Relaxed surfaces of WNb3Ta4Si16 (P222)

Miller indices refer to the conventional cell with roughly a = 8.5 Å, b = 4.7 Å, c = 8.6 Å. A slab's termination, or an adsorbate's site, needn't be the most stable one. Unless it was free, the lattice is the bulk crystal's, which may come from another functional.

A (311) slab (15 Nb, 80 Si, 20 Ta and 5 W atoms), relaxed in r2SCAN with the first 40 atoms held:
120
Lattice="9.83 0 0 2.9516 15.0908 0 0 0 25.0792" pbc="T T F"
Nb 1.146 0.674 10.489
Nb 6.061 0.674 10.489
Nb 2.622 8.22 10.489
W 7.537 8.22 10.489
Si 4.915 3.117 10.597
Si 9.83 3.112 10.603
Si 6.391 10.663 10.595
Si 11.306 10.655 10.607
Si 1.313 4.583 12.131
Si 6.225 4.587 12.134
Si 2.806 12.125 12.138
Si 7.682 12.128 12.14
Ta 5.082 7.035 12.245
Ta 9.993 7.02 12.234
Ta 11.479 14.563 12.249
Si 8.84 9.452 12.341
Ta 6.547 14.568 12.252
Si 2.456 1.919 12.359
Si 7.374 1.915 12.356
Si 3.942 9.481 12.361
Si 4.915 1.668 12.723
Si 9.83 1.672 12.716
Si 6.391 9.212 12.725
Si 11.306 9.22 12.713
Nb 3.769 4.11 12.83
Nb 8.684 4.11 12.83
W 5.244 11.655 12.83
Nb 10.159 11.655 12.83
Si 7.537 6.547 12.944
Si 2.622 6.552 12.937
Si 4.098 14.099 12.936
Si 9.013 14.09 12.948
Si 2.438 0.473 14.481
Si 7.392 0.469 14.479
Si 3.932 8.022 14.475
Si 8.85 8.019 14.472
Ta 1.302 2.913 14.593
Ta 6.235 2.908 14.589
Ta 2.789 10.47 14.585
Ta 7.7 10.455 14.575
Si 7.419 5.132 7.532
Si 3.935 12.691 7.525
Si 8.853 12.676 7.525
Si 3.659 2.495 7.618
Si 8.6 2.528 7.629
Si 2.393 5.105 7.554
Si 5.147 10.005 7.61
Si 10.066 10.008 7.596
Ta 4.8 0.087 7.792
Ta 9.717 0.116 7.784
Ta 6.282 7.608 7.798
Ta 11.176 7.608 7.795
Si 1.169 2.33 8.005
Si 6.088 2.3 7.964
Si 3.805 7.093 8.034
Si 2.651 9.812 7.978
Si 7.561 9.804 7.999
Si 8.73 7.093 8.1
Si 5.286 14.661 8.062
Si 10.205 14.656 8.059
Nb 4.933 4.716 8.254
W 9.832 4.727 8.346
Nb 6.407 12.244 8.256
Nb 11.325 12.244 8.256
Si 3.592 1.132 9.792
Si 8.502 1.138 9.78
Si 5.088 8.669 9.791
Si 9.951 8.672 9.768
Ta 2.463 3.563 9.928
Ta 7.374 3.573 9.9
Ta 3.939 11.104 9.897
Ta 8.841 11.102 9.898
Si 1.333 6.018 10.032
Si 6.258 6.045 10.017
Si 2.809 13.572 10.003
Si 7.728 13.571 10.008
Si 3.79 5.788 10.338
Si 5.26 13.329 10.336
Si 10.177 13.322 10.348
Si 8.693 5.779 10.374
Si 5.065 5.351 14.726
Si 9.986 5.354 14.719
Si 6.534 12.885 14.697
Si 11.459 12.915 14.718
Si 4.075 12.649 15.048
W 0.008 0.01 15.12
Si 2.601 5.106 15.083
Si 7.516 5.097 15.067
Si 8.987 12.645 15.075
Nb 4.916 0.023 15.164
Nb 6.394 7.574 15.177
Nb 11.303 7.578 15.169
Si 8.71 2.45 15.252
Si 3.779 2.46 15.304
Si 5.262 10.011 15.316
Si 10.171 10.026 15.312
Ta 3.935 6.419 16.829
Ta 8.835 6.424 16.808
Ta 5.394 13.957 16.782
Ta 10.312 13.984 16.806
Si 5.049 4.009 16.989
Si 9.932 4 16.992
Si 6.537 11.573 16.969
Si 11.444 11.589 16.985
Si 1.249 1.246 17.108
Si 6.221 1.315 17.08
W 7.491 3.474 17.141
Si 2.77 8.854 17.078
Si 7.68 8.855 17.091
Nb 2.564 3.482 17.317
Nb 4.057 11.073 17.299
Nb 8.978 11.068 17.332
Si 3.705 1.092 17.453
Si 8.628 1.136 17.46
Si 6.418 5.938 17.543
Si 1.469 5.998 17.547
Si 10.099 8.641 17.467
Si 5.182 8.656 17.47
Si 7.856 13.575 17.546
Si 2.945 13.656 17.49

A (001) slab (6 Nb, 32 Si, 8 Ta and 2 W atoms), relaxed in r2SCAN with the first 24 atoms held:
48
Lattice="4.7474 0 0 0 8.4971 0 0 0 29.9635" pbc="T T F"
W 0 0 11.754
Si 2.374 1.288 11.754
Si 0 2.97 11.754
Nb 2.374 4.249 11.754
Si 0 5.527 11.754
Si 2.374 7.209 11.754
Si 1.176 0.836 13.89
Ta 3.554 2.118 13.899
Si 1.184 3.405 13.906
Si 3.563 5.093 13.906
Ta 1.194 6.379 13.899
Si 3.572 7.661 13.89
Nb 2.374 0 16.058
Si 0 1.274 16.058
Si 2.374 2.962 16.058
Nb 0 4.249 16.058
Si 2.374 5.535 16.058
Si 0 7.223 16.058
Si 3.572 0.836 18.226
Ta 1.194 2.118 18.216
Si 3.563 3.405 18.209
Si 1.184 5.093 18.209
Ta 3.554 6.379 18.216
Si 1.176 7.661 18.226
Si 2.292 2.815 7.346
Si 2.456 5.683 7.346
Si 0.066 1.411 7.362
Si 4.681 7.086 7.362
Nb 2.374 0 7.531
Nb 0 4.249 7.487
Si 3.544 3.411 9.539
Si 1.204 5.086 9.539
Si 3.591 0.838 9.576
Si 1.157 7.66 9.576
Ta 1.197 2.117 9.651
Ta 3.551 6.38 9.651
W 0 0 20.265
Si 2.333 1.29 20.377
Si 0.036 2.993 20.421
Nb 2.374 4.249 20.387
Si 4.711 5.504 20.421
Si 2.415 7.207 20.377
Ta 3.617 2.022 22.403
Ta 1.131 6.475 22.403
Si 1.143 0.587 22.55
Si 3.605 7.91 22.55
Si 1.245 3.056 22.715
Si 3.502 5.442 22.715

A (101) slab (6 Nb, 32 Si, 8 Ta and 2 W atoms), relaxed in r2SCAN with the first 16 atoms held:
48
Lattice="4.7474 0 0 0 12.0951 0 0 0 25.8153" pbc="T T F"
Nb 0 0.078 11.401
Ta 1.194 3.111 11.402
W 0 6.126 11.401
Ta 1.194 9.14 11.401
Si 2.374 0.982 12.317
Si 3.572 4.018 12.307
Si 2.374 7.031 12.318
Si 3.563 10.049 12.312
Si 0 2.168 13.518
Si 1.176 5.193 13.497
Si 0 8.212 13.515
Si 1.184 11.235 13.514
Ta 3.554 0.039 14.434
Nb 2.374 3.063 14.425
Ta 3.554 6.087 14.416
Nb 2.374 9.11 14.425
Si 0.027 2.267 7.508
Si 1.164 5.348 7.534
Si 0.024 8.305 7.546
Si 1.185 11.378 7.532
Nb 2.379 3.176 8.439
Ta 3.569 0.152 8.452
Ta 3.56 6.196 8.477
Nb 2.376 9.198 8.456
Si 1.188 1.046 9.223
Si 0.012 4.044 9.193
Si 0.012 10.102 9.204
Si 1.177 7.076 9.256
Si 3.587 2.185 10.45
Si 2.349 5.198 10.462
Si 3.594 8.218 10.473
Si 2.356 11.245 10.451
Si 1.205 0.957 15.36
Si 4.722 3.984 15.381
Si 1.206 7.003 15.379
Si 4.728 10.037 15.376
Si 3.541 2.088 16.623
Si 2.377 5.12 16.628
Si 3.558 8.14 16.612
Si 2.355 11.163 16.563
W 4.705 12.058 17.272
Ta 1.175 2.95 17.388
Nb 4.743 6.009 17.391
Ta 1.191 9.055 17.389
Si 2.348 0.795 18.277
Si 3.536 3.852 18.313
Si 2.382 6.915 18.31
Si 3.574 9.959 18.277

A (011) slab (9 Nb, 48 Si, 12 Ta and 3 W atoms), relaxed in r2SCAN with the first 24 atoms held:
72
Lattice="8.4971 0 0 0 9.83 0 0 0 25.3194" pbc="T T F"
W 0 0 11.616
Si 2.97 0 11.616
Si 5.527 0 11.616
Si 7.661 2.438 11.618
Ta 2.118 2.455 11.607
Si 5.093 2.456 11.619
Nb 0 4.915 11.616
Si 2.962 4.915 11.616
Si 5.535 4.915 11.616
Ta 2.118 7.375 11.625
Si 5.093 7.374 11.614
Si 7.661 7.392 11.614
Si 0.836 1.302 13.677
Si 3.405 1.313 13.692
Ta 6.379 1.302 13.698
Si 1.274 3.769 13.695
Nb 4.249 3.769 13.695
Si 7.223 3.769 13.695
Si 0.836 6.235 13.712
Si 3.405 6.225 13.697
Ta 6.379 6.235 13.692
Si 1.288 8.684 13.695
Nb 4.249 8.684 13.695
Si 7.209 8.684 13.695
Si 6.264 8.032 6.788
Si 6.012 2.027 7.148
Si 2.578 2.265 7.215
Si 4.771 9.719 7.217
Si 7.951 4.723 7.379
Si 2.788 7.227 7.391
Si 7.929 9.717 7.368
Si 4.557 3.802 7.526
Nb 0.104 7.227 7.505
Ta 2.124 4.767 7.602
Ta 2.112 9.678 7.566
W 0.02 2.334 7.661
Si 7.118 6.066 9.365
Si 7.199 1.12 9.485
Nb 4.324 1.173 9.47
Ta 6.353 3.581 9.515
Nb 4.234 6.012 9.485
Si 3.497 8.503 9.473
Ta 6.357 8.54 9.497
Si 1.293 1.169 9.555
Si 0.826 3.639 9.562
Si 3.339 3.599 9.62
Si 1.252 6.098 9.564
Si 0.844 8.561 9.56
Si 5.108 0.144 15.743
Si 3.051 2.621 15.706
W 0.008 7.533 15.712
Ta 2.11 0.208 15.822
Nb 0.027 2.639 15.807
Si 5.57 2.586 15.777
Ta 2.055 5.047 15.841
Si 5.099 5.054 15.772
Si 2.837 7.549 15.84
Si 5.507 7.504 15.758
Si 7.743 0.137 15.917
Si 7.683 5.13 15.869
Nb 4.241 1.442 17.731
Si 1.815 2.43 17.788
Ta 6.337 3.913 17.758
Nb 4.259 6.387 17.768
Ta 6.251 8.833 17.774
Si 3.537 8.825 17.896
Si 6.908 1.465 17.963
Si 6.963 6.388 17.981
Si 3.715 3.971 18.057
Si 1.622 6.324 18.116
Si 0.389 4.225 18.192
Si 0.174 8.122 18.305

A (111) slab (9 Nb, 48 Si, 12 Ta and 3 W atoms), relaxed in r2SCAN with the first 32 atoms held:
72
Lattice="9.7334 0 0 2.3155 9.5534 0 0 0 26.1088" pbc="T T F"
Si 2.472 3.1 10.976
Si 7.339 3.108 10.997
Si 3.619 7.897 11.008
Si 8.499 7.886 10.993
Si 2.283 0.626 11.191
Si 7.14 0.629 11.186
Si 3.428 5.406 11.184
Si 8.305 5.403 11.19
Si 9.577 2.547 12.126
Si 4.71 2.568 12.118
Si 5.865 7.342 12.123
Si 10.745 7.361 12.122
W 0 0 12.491
Nb 4.867 0 12.491
Nb 1.158 4.777 12.491
Nb 6.024 4.777 12.491
Ta 2.431 1.937 13.414
Ta 7.302 1.929 13.431
Ta 3.582 6.72 13.43
Ta 8.467 6.722 13.425
Si 3.744 4.15 13.793
Si 8.621 4.147 13.799
Si 4.909 8.925 13.797
Si 9.766 8.927 13.792
Si 5.023 1.31 14.732
Si 9.89 1.302 14.71
Si 6.184 6.088 14.727
Si 11.037 6.099 14.742
Si 1.112 3.608 14.918
Si 5.99 3.606 14.924
Si 2.283 8.382 14.925
Si 7.14 8.384 14.92
Si 9.661 1.512 7.773
Si 5.896 6.261 7.772
Si 2.418 4.243 8.372
Si 7.229 4.26 8.393
Si 3.535 9.048 8.42
Si 8.444 9.101 8.36
Nb 7.312 1.769 8.819
Nb 3.56 6.532 8.827
Nb 8.332 6.595 8.86
W 2.242 1.795 8.956
Si 4.85 1.173 9.736
Ta 4.784 3.734 9.687
Ta 9.645 3.67 9.678
Ta 5.934 8.477 9.677
Ta 10.814 8.508 9.697
Si 10.908 5.917 9.798
Si 9.78 1.116 10.141
Si 6.085 5.913 10.126
Si 2.337 0.79 15.745
Si 8.396 5.617 15.842
Si 7.303 0.757 15.936
Si 3.589 5.572 15.973
W 9.727 7.754 16.087
Nb 3.657 2.944 16.19
Nb 8.572 3.013 16.223
Nb 4.895 7.805 16.299
Ta 0.102 0.137 17.072
Ta 4.985 0.156 17.127
Ta 6.107 4.915 17.106
Ta 1.217 4.948 17.176
Si 6.146 2.404 17.449
Si 2.353 7.21 17.496
Si 1.166 2.467 17.59
Si 7.399 7.19 17.6
Si 2.563 0.506 18.122
Si 3.736 4.529 18.343
Si 8.469 4.965 18.252
Si 9.812 9.263 18.303
Si 9.806 6.942 18.618
Si 4.138 2.201 18.816
